Relaxed structures: R-3c CaCO3(10-11) on P63/mmc CuAlO2(11-20)

2 cells of CaCO3(10-11) on 1 of CuAlO2(11-20), with [1-210] along [1-100]; the film is strained by −2.0% and −2.2% in the plane and +1.6% along its normal. The learned potential PET-MAD placed the film on the substrate, for up to three pairs of terminations. DFT then relaxed up to 6 Å on each side of the interface, with the rest of the substrate held and the rest of the film rigid, and the same atoms of each slab alone.

The interface (26 Al, 18 C, 18 Ca, 26 Cu and 106 O atoms), relaxed in r2SCAN+rVV10:
194
Lattice="4.9078 0 0 0 11.297 0 0 0 50.4" pbc="T T F"
O 3.458 0.955 6.555
Cu 3.478 2.82 6.625
O 3.457 4.684 6.56
O 1.452 6.603 6.557
Cu 1.434 8.467 6.628
O 1.451 10.332 6.562
Al 0 5.644 6.813
Al 0.001 11.294 6.814
Al 2.454 5.647 7.893
Al 2.454 11.295 7.892
O 0.875 0.986 8.045
O 0.873 4.658 8.049
O 4.035 6.635 8.046
O 4.035 10.308 8.047
Cu 0.852 2.822 8.097
Cu 4.055 8.471 8.097
O 3.286 0.959 9.425
Cu 3.289 2.823 9.435
O 3.285 4.687 9.426
O 1.622 6.607 9.425
Cu 1.621 8.473 9.435
O 1.622 10.338 9.425
Al 4.907 -0.001 9.49
Al 4.907 5.649 9.491
Al 2.454 0 10.84
Al 2.454 5.649 10.84
O 0.822 0.966 10.873
Cu 0.823 2.824 10.873
O 0.821 4.681 10.874
O 4.088 6.616 10.874
Cu 4.088 8.473 10.873
O 4.087 10.33 10.873
Al 0 0 12.283
O 3.272 0.963 12.283
Cu 3.272 2.824 12.283
O 3.272 4.686 12.283
Al 0 5.649 12.283
O 1.636 6.611 12.283
Cu 1.636 8.473 12.283
O 1.636 10.334 12.283
Al 2.454 0 13.7
O 0.818 0.963 13.7
Cu 0.818 2.824 13.7
O 0.818 4.686 13.7
Al 2.454 5.649 13.7
O 4.09 6.611 13.7
Cu 4.09 8.473 13.7
O 4.09 10.334 13.7
Al 0 0 15.117
O 3.272 0.963 15.117
Cu 3.272 2.824 15.117
O 3.272 4.686 15.117
Al 0 5.649 15.117
O 1.636 6.611 15.117
Cu 1.636 8.473 15.117
O 1.636 10.334 15.117
Al 2.454 0 16.534
O 0.818 0.963 16.534
Cu 0.818 2.824 16.534
O 0.818 4.686 16.534
Al 2.454 5.649 16.534
O 4.09 6.611 16.534
Cu 4.09 8.473 16.534
O 4.09 10.334 16.534
Al 0 0 17.95
O 3.272 0.963 17.95
Cu 3.272 2.824 17.95
O 3.272 4.686 17.95
Al 0 5.649 17.95
O 1.636 6.611 17.95
Cu 1.636 8.473 17.95
O 1.636 10.334 17.95
O 4.071 6.626 19.345
Al 2.472 0.001 19.413
O 0.835 0.955 19.39
Cu 0.82 2.812 19.363
O 0.802 4.676 19.352
Al 2.436 5.648 19.351
Cu 4.088 8.483 19.353
O 4.106 10.333 19.385
O 3.242 4.694 20.745
Al 4.866 5.649 20.72
O 3.315 0.949 20.824
Cu 3.281 2.813 20.769
O 1.585 6.615 20.763
Cu 1.621 8.479 20.779
O 1.666 10.329 20.841
Al 0.032 11.287 20.829
Cu 0.839 2.821 22.117
Cu 4.074 8.505 22.148
O 0.931 0.979 22.247
O 0.777 4.677 22.165
Al 2.385 5.657 22.189
O 3.994 6.661 22.153
O 4.131 10.329 22.275
Al 2.518 11.254 22.382
Cu 3.394 2.774 23.364
Al 4.795 5.666 23.416
O 3.278 4.642 23.453
O 1.478 6.588 23.596
Cu 1.471 8.457 23.56
Al 0.123 0.155 23.656
O 3.435 0.934 23.664
O 1.508 10.287 23.744
O 0.656 1.198 25.297
O 4.692 5.593 25.269
O 2.268 2.753 25.381
Ca 2.185 5.151 25.419
C 1.757 1.662 25.811
C 4.533 6.574 26.14
O 3.363 7.024 26.275
Ca 4.167 2.549 26.839
Ca 1.984 8.831 26.82
O 2.279 1.111 26.852
O 0.605 6.912 26.862
O 4.072 9.743 26.898
O 0.872 4.123 27.228
O 2.997 4.502 27.744
C 4.478 10.092 28.046
C 1.738 4.501 28.076
O 0.835 10.096 28.294
O 0.069 1.973 29.004
Ca 4.264 6.216 29.01
O 2.514 7.729 28.994
O 3.674 10.427 29.001
Ca 1.929 0.566 29.093
O 1.376 4.955 29.215
O 3.061 2.324 30.052
C 4.343 2.258 30.086
O 0.587 7.833 30.113
C 1.871 7.894 30.089
O 3.684 5.386 31.127
O 1.23 11.034 31.127
O 0.056 2.477 31.19
Ca 1.871 3.93 31.157
O 2.51 8.125 31.19
Ca 4.325 9.578 31.157
O 0.703 5.606 32.225
C 4.322 5.607 32.224
C 1.869 11.256 32.224
O 3.157 11.254 32.225
O 1.23 0.182 33.32
Ca 4.323 1.635 33.29
O 2.51 3.091 33.261
O 3.684 5.831 33.32
Ca 1.869 7.284 33.29
O 0.056 8.739 33.261
O 0.583 3.312 34.358
C 1.871 3.312 34.357
O 3.037 8.961 34.358
C 4.324 8.96 34.357
O 3.684 0.797 35.392
Ca 4.325 4.99 35.422
O 1.23 6.446 35.392
Ca 1.871 10.639 35.422
O 2.51 3.537 35.454
O 0.056 9.186 35.454
O 0.703 1.018 36.489
C 4.322 1.019 36.488
C 1.869 6.668 36.488
O 3.157 6.666 36.489
O 0.056 4.151 37.525
O 2.51 9.8 37.525
O 3.684 1.242 37.584
Ca 1.869 2.696 37.555
O 1.23 6.891 37.584
Ca 4.323 8.344 37.555
C 4.344 4.386 38.625
O 0.591 10.009 38.642
C 1.872 10.037 38.61
O 3.064 4.396 38.662
O 3.877 7.312 39.524
O 1.251 1.781 39.608
O 0.098 4.609 39.709
Ca 1.872 6.102 39.733
O 2.522 10.282 39.69
Ca 4.329 0.415 39.752
C 1.825 2.1 40.725
C 4.293 7.657 40.681
O 3.123 2.08 40.763
O 0.639 7.7 40.949
O 3.438 7.903 41.601
O 1.159 2.421 41.749
Ca 4.262 3.761 41.735
Ca 1.86 9.6 41.784
O 4.677 10.691 41.856
O 2.436 5.229 42.004
C 1.688 5.706 42.938
O 0.433 5.385 42.976
C 4.386 10.101 42.982
O 0.398 9.365 43.535
O 3.232 10.138 43.481
Ca 4.314 7.335 43.623
O 2.123 6.531 43.81

The strained slab of R-3c CaCO3(10-11) alone (18 C, 18 Ca and 54 O atoms), relaxed in r2SCAN+rVV10:
90
Lattice="4.9078 0 0 0 11.297 0 0 0 32" pbc="T T F"
Ca 1.741 4.872 6.613
O 4.517 5.765 6.557
O 0.817 2.418 6.812
O 2.954 2.95 6.833
C 1.961 2.301 7.355
C 4.024 6.555 7.429
O 2.748 6.807 7.372
O 4.724 7.084 8.376
O 2.141 1.672 8.476
Ca 4.353 2.709 8.6
Ca 1.734 8.441 8.634
O 1.019 4.45 8.738
O 3.414 9.951 8.652
O 3.108 4.521 9.504
O 0.561 10.185 9.483
C 4.184 10.197 9.624
C 1.845 4.625 9.699
Ca 1.83 0.509 10.564
Ca 4.308 6.166 10.64
O 0.043 1.959 10.674
O 2.539 7.659 10.651
O 3.704 10.503 10.791
O 1.388 4.956 10.851
O 3.012 2.203 11.728
O 0.586 7.884 11.676
C 1.869 7.879 11.732
C 4.294 2.201 11.755
O 0.026 2.452 12.838
Ca 1.841 3.905 12.805
O 3.654 5.361 12.775
O 2.48 8.101 12.838
Ca 4.295 9.554 12.805
O 1.2 11.009 12.775
O 0.673 5.581 13.872
C 4.292 5.583 13.872
C 1.838 11.231 13.872
O 3.127 11.23 13.872
Ca 4.293 1.611 14.938
O 2.48 3.066 14.908
Ca 1.839 7.259 14.938
O 0.026 8.715 14.908
O 1.2 0.158 14.968
O 3.653 5.806 14.968
O 0.553 3.288 16.005
C 1.84 3.287 16.005
O 3.007 8.936 16.005
C 4.294 8.936 16.005
O 3.654 0.773 17.04
O 1.2 6.421 17.04
O 2.48 3.513 17.102
Ca 4.295 4.965 17.07
O 0.026 9.161 17.102
Ca 1.841 10.614 17.07
O 0.673 0.993 18.137
C 4.292 0.994 18.136
C 1.838 6.643 18.136
O 3.127 6.642 18.137
O 3.653 1.218 19.232
Ca 1.839 2.671 19.203
O 0.026 4.126 19.173
O 1.2 6.866 19.232
Ca 4.293 8.32 19.203
O 2.48 9.775 19.173
O 3.034 4.371 20.31
C 4.314 4.362 20.273
O 0.561 9.985 20.29
C 1.842 10.012 20.258
O 3.847 7.288 21.172
O 1.221 1.756 21.256
O 2.492 10.258 21.338
Ca 4.298 0.391 21.4
O 0.068 4.584 21.356
Ca 1.842 6.078 21.381
C 4.263 7.632 22.329
C 1.795 2.076 22.373
O 3.092 2.056 22.411
O 0.609 7.675 22.597
O 3.408 7.879 23.249
O 1.129 2.397 23.397
Ca 4.231 3.737 23.383
Ca 1.83 9.575 23.432
O 4.647 10.667 23.504
O 2.406 5.205 23.652
O 0.403 5.36 24.624
C 1.658 5.681 24.586
C 4.356 10.076 24.63
O 3.202 10.113 25.129
O 0.368 9.34 25.183
Ca 4.284 7.31 25.271
O 2.093 6.506 25.457
